Crystal record: Ca4NiPd3Zn2 (C2)

Ca4NiPd3Zn2 was built from Ca2Pd2Zn (Immm; itself a constructed crystal) by replacing 25% of the Pd by Ag in an ordered pattern, then replacing Ag by Ni.

Method
The geometry is from r2SCAN (500 eV cutoff) under symmetry constraints. Values from the hybrid HSE06, PBEsol and the machine-learned potential PET-OMat-S follow a separate relaxation.

Computing times, on virtual CPUs of a shared AMD EPYC server
Method | k-points | One run
r2SCAN | 7×7×7 | 4.2 min on 1 CPU
PBEsol | 7×7×7 | 2.4 min on 1 CPU
r2SCAN+rVV10 | 7×7×7 | 2.5 min on 1 CPU
HSE06 | 7×7×7 | 98 s on 12 CPUs
PET-OMat-S | n/a | under 1 s on 1 CPU
One run is the wall time to compute the 10-atom cell from scratch, at fixed geometry with those k-points, plus any analysis of its bands, orbitals and charges, which differs between methods.

The properties listed below are for a state with no moment on Ni. HSE06 tends to make a metal's bands too wide and its moments too large, so a GGA is often nearer to measurement. The density of states is a broadened average over interpolated bands, and can be 20% or more from the value at the Fermi level itself.

Structure
The crystal is monoclinic, C2 (No. 5), with a = 9.669 Å, b = 5.638 Å, c = 8.411 Å, β = 115.7°. Its sites are Ca 4c (0.300, 0.999, 0.149), 4c (0.303, 0.001, 0.652); Zn 4c (0.499, 0.491, 0.242); Ni 2a (0, 0.752, 0); Pd 2b (0, 0.743, 1/2), 2a (0, 0.274, 0), 2b (0, 0.248, 1/2).

Stability
At 0 K, PBEsol finds no imaginary vibration at the zone centre.

Properties
Property | r2SCAN | HSE06 | PBEsol | PET-OMat-S
Formation energy (eV/atom) | −0.573 | −0.621 | −0.548 | −0.577
Volume per atom (Å³) | 20.65 | 21.20 | 20.14 | 21.23
Bulk modulus (GPa) | 68 | n/a | 70 | 58
Density of states at E_F (states/eV per atom) | 0.41 | 0.34 | 0.43 | n/a
Shear modulus (GPa) | 28 | n/a | 30 | 25
Debye temperature from elasticity (K) | 278 | n/a | 284 | 262
Highest phonon at Γ (cm⁻¹) | n/a | n/a | 220 | 204

It has no band gap in r2SCAN. It has none in HSE06 either.